Relaxed point defects in MgHgSi2P4 (I-4)

Each is one defect in a periodic cell, named by the atoms that it adds and removes. Nearby atoms may have rearranged, and its site needn't be the most stable one. Unless it was free, the lattice is the bulk crystal's, which may come from another functional.

One interstitial N atom (Hg6Mg6NP24Si12, charge +3), loosely relaxed in HSE06:
49
Lattice="2.8372 -8.5116 -5.2141 2.8372 8.5116 -5.2141 8.5116 -2.8372 5.2141" pbc="T T T"
Mg 5.692 -0.014 -10.391
Hg 5.677 2.758 -7.868
Si 8.505 -0.049 -7.829
Hg 5.469 -2.832 -7.734
P 7.083 -4.412 -6.538
P 7.088 1.111 -6.505
P 4.172 4.417 -6.541
P 4.154 -1.15 -6.409
P 9.882 -1.19 -6.442
Si 5.712 -5.657 -5.243
Mg 2.833 -2.876 -5.168
Si 5.653 -0.032 -5.19
Si 11.379 -0.039 -5.175
Mg 8.437 -2.812 -5.123
Si 5.335 5.512 -5.037
P 6.822 -7.162 -3.979
P 4.544 1.502 -3.971
N 6.207 4.294 -3.991
P 4.506 -4.29 -3.914
P 10.153 -4.211 -3.928
P 12.514 -1.501 -3.923
P 10.236 1.356 -3.856
P 6.747 -1.429 -3.804
P 4.387 7.07 -3.83
Hg 2.643 0.359 -2.856
Si 5.639 3.05 -2.76
Hg 8.593 -5.806 -2.715
Si 5.697 -2.975 -2.568
Si 11.321 -2.837 -2.569
Hg 8.448 0.032 -2.578
Si 11.341 2.843 -2.582
P 7.046 1.86 -1.441
P 7.225 -4.051 -1.341
P 9.907 -1.651 -1.298
P 9.943 -7.358 -1.249
P 1.343 1.72 -1.226
P 9.974 3.994 -1.246
P 4.51 -2.286 -0.671
Mg 6.083 -6.035 -0.339
Mg 5.693 0.101 -0.13
Si 8.561 -2.83 0.015
Mg 11.267 -0.002 -0.02
Si 8.46 2.888 -0.016
P 4.956 -3.867 0.791
P 7.359 -1.319 1.198
P 9.625 1.423 1.243
P 9.707 -4.279 1.328
Si 8.499 0.043 2.612
Hg 5.975 -2.592 2.908

One interstitial N atom (Hg6Mg6NP24Si12, charge +2, atomic moments summing to 0.5 μB), loosely relaxed in HSE06:
49
Lattice="2.8372 -8.5116 -5.2141 2.8372 8.5116 -5.2141 8.5116 -2.8372 5.2141" pbc="T T T"
Mg 5.68 0.009 -10.414
Si 8.509 -0.049 -7.818
Hg 5.678 2.761 -7.831
Hg 5.499 -2.805 -7.736
P 7.06 -4.417 -6.507
P 9.898 -1.211 -6.461
P 7.102 1.109 -6.481
P 4.17 4.428 -6.541
P 4.154 -1.143 -6.408
Si 5.7 -5.665 -5.218
Mg 2.847 -2.889 -5.174
Si 5.647 -0.024 -5.176
Si 11.376 -0.041 -5.192
Mg 8.435 -2.805 -5.118
Si 5.326 5.512 -5.009
P 6.831 -7.173 -3.979
P 10.171 -4.21 -3.953
P 4.517 1.492 -3.952
P 4.508 -4.297 -3.891
P 12.523 -1.484 -3.922
P 10.224 1.369 -3.893
N 6.112 4.303 -3.933
P 6.738 -1.433 -3.8
P 4.374 7.108 -3.842
Hg 2.629 0.322 -2.852
Hg 8.619 -5.813 -2.745
Si 5.593 3.054 -2.739
Si 11.326 -2.834 -2.585
Hg 8.451 0.041 -2.591
Si 11.336 2.833 -2.599
Si 5.712 -2.993 -2.537
P 7.285 -4.057 -1.378
P 7.031 1.854 -1.439
P 9.953 -7.363 -1.261
P 9.929 -1.635 -1.307
P 9.993 3.998 -1.254
P 1.35 1.728 -1.237
P 4.521 -2.321 -0.639
Mg 6.032 -5.933 -0.309
Mg 5.698 0.058 -0.123
Si 8.571 -2.83 -0.009
Mg 11.275 0.008 -0.018
Si 8.473 2.889 -0.037
P 4.898 -3.933 0.826
P 7.398 -1.314 1.199
P 9.647 1.451 1.247
P 9.71 -4.295 1.306
Si 8.518 0.056 2.592
Hg 5.975 -2.62 2.836

One interstitial N atom (Hg6Mg6NP24Si12, charge +1), loosely relaxed in HSE06:
49
Lattice="2.8372 -8.5116 -5.2141 2.8372 8.5116 -5.2141 8.5116 -2.8372 5.2141" pbc="T T T"
Hg 5.675 2.822 -7.759
Hg 5.756 -2.853 -7.684
Si 8.525 -0.005 -7.741
P 4.296 4.586 -6.472
P 7.12 -4.6 -6.397
P 4.233 -1.236 -6.434
P 9.897 -1.197 -6.398
P 7.124 1.169 -6.412
Mg 8.528 -2.923 -5.154
Si 5.632 0 -5.209
Si 11.401 -0.034 -5.178
Si 5.636 -5.707 -5.114
Mg 2.797 -2.857 -5.116
Mg 14.103 -2.922 -5.145
Mg 8.478 2.844 -5.092
P 4.269 1.385 -4.09
P 6.851 -7.117 -3.862
P 4.494 -4.229 -3.851
P 6.762 -1.464 -3.898
P 10.235 1.433 -3.934
P 6.733 4.276 -3.94
P 10.202 -4.293 -3.829
P 12.518 -1.46 -3.844
P 4.483 7.135 -3.843
Hg 8.712 -0.294 -2.901
Si 5.35 2.85 -2.841
Hg 8.476 -5.665 -2.514
Si 11.369 -2.886 -2.533
Si 5.634 -2.827 -2.488
Hg 2.793 -0.031 -2.525
Si 11.329 2.833 -2.53
Hg 8.476 5.673 -2.546
P 7.37 2.147 -2.162
P 9.966 -7.364 -1.238
P 7.032 -4.016 -1.195
P 9.937 -1.734 -1.237
P 4.375 -1.514 -1.159
P 9.836 3.88 -1.196
P 1.37 1.591 -1.147
N 7.284 1.831 -0.572
Mg 11.286 0.078 -0.136
Si 2.846 -2.693 0.024
Si 8.461 -2.839 0.07
Mg 5.919 0.319 0.062
Si 8.566 2.679 0.275
P 9.623 -4.273 1.347
P 7.315 -1.383 1.34
P 9.809 1.309 1.474
Si 8.543 -0.063 2.717

One interstitial N atom (Hg6Mg6NP24Si12, atomic moments summing to 0.5 μB), loosely relaxed in HSE06:
49
Lattice="2.8372 -8.5116 -5.2141 2.8372 8.5116 -5.2141 8.5116 -2.8372 5.2141" pbc="T T T"
Mg 5.742 -0.041 -10.323
Hg 5.708 -2.828 -7.836
P 7.104 1.162 -6.568
P 4.181 4.557 -6.626
P 9.906 -1.161 -6.495
P 4.257 -1.147 -6.512
P 7.072 -4.521 -6.419
Si 5.621 -5.664 -5.173
Mg 8.526 -2.849 -5.21
Si 5.686 0.043 -5.238
Mg 2.873 2.915 -5.23
N 6.762 4.463 -4.909
P 10.067 1.546 -4.087
P 6.876 -1.385 -3.992
P 12.487 -1.435 -3.973
P 4.545 1.517 -3.962
P 4.618 6.99 -3.974
P 6.814 -7.101 -3.922
P 4.489 -4.2 -3.917
P 10.192 -4.232 -3.917
P 7.176 3.913 -3.435
Hg 2.787 -5.666 -2.653
Si 5.686 -2.742 -2.668
Hg 2.771 0.128 -2.743
Hg 8.537 0.071 -2.669
Si 5.674 -8.543 -2.644
Hg 8.496 -5.664 -2.624
Si 11.352 -2.81 -2.598
Si 5.632 2.713 -2.376
Hg 8.736 5.75 -2.329
P 4.253 -1.512 -1.464
P 7.104 -3.902 -1.365
P 9.933 -7.317 -1.274
P 9.975 -1.596 -1.297
P 1.369 1.659 -1.248
P 10.033 3.943 -1.169
P 7.087 1.548 -1.129
Si 2.905 -2.816 -0.274
Mg 5.525 -5.459 -0.231
Si 8.48 -8.465 0.003
Mg 11.348 -5.642 -0.009
Si 8.52 -2.774 -0.044
Mg 5.615 -0.07 0.083
Si 8.518 2.81 0.062
P 9.644 -4.235 1.223
P 7.352 -1.401 1.308
P 9.697 1.388 1.333
Si 8.445 -5.653 2.505
Si 8.499 0.009 2.647

One interstitial N atom (Hg6Mg6NP24Si12, charge -1), loosely relaxed in HSE06:
49
Lattice="2.8372 -8.5116 -5.2141 2.8372 8.5116 -5.2141 8.5116 -2.8372 5.2141" pbc="T T T"
Mg 5.74 -0.073 -10.282
Hg 5.745 -2.87 -7.815
Si 8.509 -0.055 -7.82
Hg 5.597 2.862 -7.841
P 7.066 1.125 -6.58
P 4.147 4.581 -6.627
P 4.256 -1.189 -6.492
P 7.111 -4.582 -6.42
P 9.91 -1.132 -6.439
Si 5.641 -5.685 -5.156
Mg 8.544 -2.879 -5.23
Mg 2.834 -2.823 -5.174
Si 5.685 0.006 -5.219
Si 11.314 0.051 -5.154
Mg 2.9 2.906 -5.214
N 6.643 4.325 -4.993
P 10.049 1.556 -4.069
P 6.895 -1.417 -3.974
P 4.645 6.965 -3.957
P 6.814 -7.121 -3.884
P 10.188 -4.257 -3.885
P 4.507 -4.223 -3.892
P 12.478 -1.454 -3.94
P 4.567 1.495 -3.944
P 7.175 3.935 -3.466
Hg 2.781 0.126 -2.733
Si 11.231 2.878 -2.673
Hg 8.49 -5.677 -2.576
Si 5.696 -2.758 -2.639
Si 11.347 -2.834 -2.565
Hg 8.538 0.075 -2.637
Si 5.728 2.689 -2.396
Hg 8.567 5.694 -2.382
P 4.263 -1.519 -1.445
P 7.079 -3.932 -1.308
P 9.97 -1.615 -1.264
P 9.942 -7.335 -1.233
P 1.37 1.633 -1.207
P 7.095 1.511 -1.065
P 9.999 3.97 -1.137
Si 2.918 -2.852 -0.275
Mg 5.43 -5.498 -0.211
Si 8.505 -2.785 -0.006
Mg 5.621 -0.103 0.137
Si 8.534 2.792 0.092
P 9.632 -4.243 1.258
P 7.337 -1.444 1.379
P 9.704 1.358 1.365
Si 8.5 -0.02 2.682

One interstitial N atom (Hg6Mg6NP24Si12, charge -3), loosely relaxed in HSE06:
49
Lattice="2.8372 -8.5116 -5.2141 2.8372 8.5116 -5.2141 8.5116 -2.8372 5.2141" pbc="T T T"
Hg 5.837 -2.82 -7.794
P 4.283 -1.159 -6.5
P 9.963 -1.152 -6.492
P 7.139 1.192 -6.46
P 4.307 4.597 -6.52
P 7.176 -4.534 -6.435
Mg 2.887 2.888 -5.297
Si 5.651 -5.719 -5.221
Mg 2.909 -2.826 -5.178
Mg 8.58 -2.842 -5.199
Si 5.68 0.026 -5.204
Mg 8.509 2.859 -5.116
P 6.849 -1.454 -3.965
P 4.462 1.452 -3.983
P 6.807 4.334 -3.967
P 6.848 -7.074 -3.895
P 4.57 -4.211 -3.909
P 12.538 -1.431 -3.904
P 10.23 1.47 -3.877
P 4.522 7.2 -3.936
P 10.162 -4.214 -3.839
Si 5.64 2.891 -2.72
Si 5.712 -8.474 -2.588
Hg 2.871 -5.641 -2.633
Si 5.675 -2.776 -2.555
Si 11.36 -2.828 -2.588
Hg 8.535 -0.027 -2.639
Hg 2.73 0.154 -2.483
Hg 8.59 5.514 -2.491
Hg 8.487 -5.692 -2.434
P 7.065 1.735 -1.561
P 9.955 -1.668 -1.26
P 4.322 -1.507 -1.268
P 1.285 1.848 -1.311
P 7.034 -3.97 -1.221
P 9.982 -7.316 -1.143
P 9.934 3.89 -1.126
Si 8.534 -8.477 0.05
Si 8.538 -2.872 0.044
Si 2.881 -2.705 -0.032
Mg 5.88 0.166 0.069
Si 8.167 2.424 0.326
N 7.229 1.226 1.126
P 9.757 -4.281 1.286
P 7.318 -1.577 1.294
P 9.924 1.451 1.324
Si 8.203 0.316 2.229
Si 8.516 -5.564 2.671
Mg 8.52 -2.797 5.098

One interstitial N atom (Hg6Mg6NP24Si12, charge -2, atomic moments summing to 0.6 μB), loosely relaxed in HSE06:
49
Lattice="2.8372 -8.5116 -5.2141 2.8372 8.5116 -5.2141 8.5116 -2.8372 5.2141" pbc="T T T"
Hg 5.845 -2.811 -7.793
P 4.287 -1.176 -6.501
P 9.957 -1.149 -6.507
P 7.13 1.191 -6.464
P 4.303 4.587 -6.523
P 7.164 -4.541 -6.439
Mg 2.932 2.85 -5.302
Si 5.62 -5.689 -5.226
Mg 2.886 -2.806 -5.167
Mg 8.574 -2.847 -5.222
Si 5.687 0.013 -5.204
Mg 8.503 2.855 -5.125
P 6.854 -1.468 -3.969
P 4.487 1.428 -3.951
P 4.519 7.194 -3.95
P 6.805 -7.05 -3.897
P 4.542 -4.198 -3.904
P 10.163 -4.232 -3.86
P 12.536 -1.439 -3.927
P 10.226 1.469 -3.894
P 6.814 4.315 -3.943
Hg 8.559 -0.059 -2.676
Si 5.661 2.864 -2.676
Si 5.694 -8.476 -2.592
Hg 2.86 -5.653 -2.633
Si 5.668 -2.77 -2.555
Si 11.379 -2.846 -2.597
Hg 8.44 -5.646 -2.463
Hg 2.734 0.141 -2.475
Hg 8.596 5.562 -2.513
P 7.104 1.679 -1.522
P 9.977 -1.679 -1.28
P 1.267 1.846 -1.318
P 9.953 -7.28 -1.174
P 7.03 -3.957 -1.209
P 4.321 -1.516 -1.244
P 9.903 3.901 -1.145
Si 8.527 -8.481 0.033
Si 8.556 -2.858 0.027
Si 2.879 -2.732 -0.021
Mg 5.817 0.192 0.115
Si 8.227 2.468 0.309
N 7.23 1.268 1.21
P 9.731 -4.27 1.306
P 7.357 -1.507 1.269
P 9.949 1.429 1.297
Si 8.284 0.303 2.297
Si 8.502 -5.582 2.673
Mg 8.51 -2.809 5.094
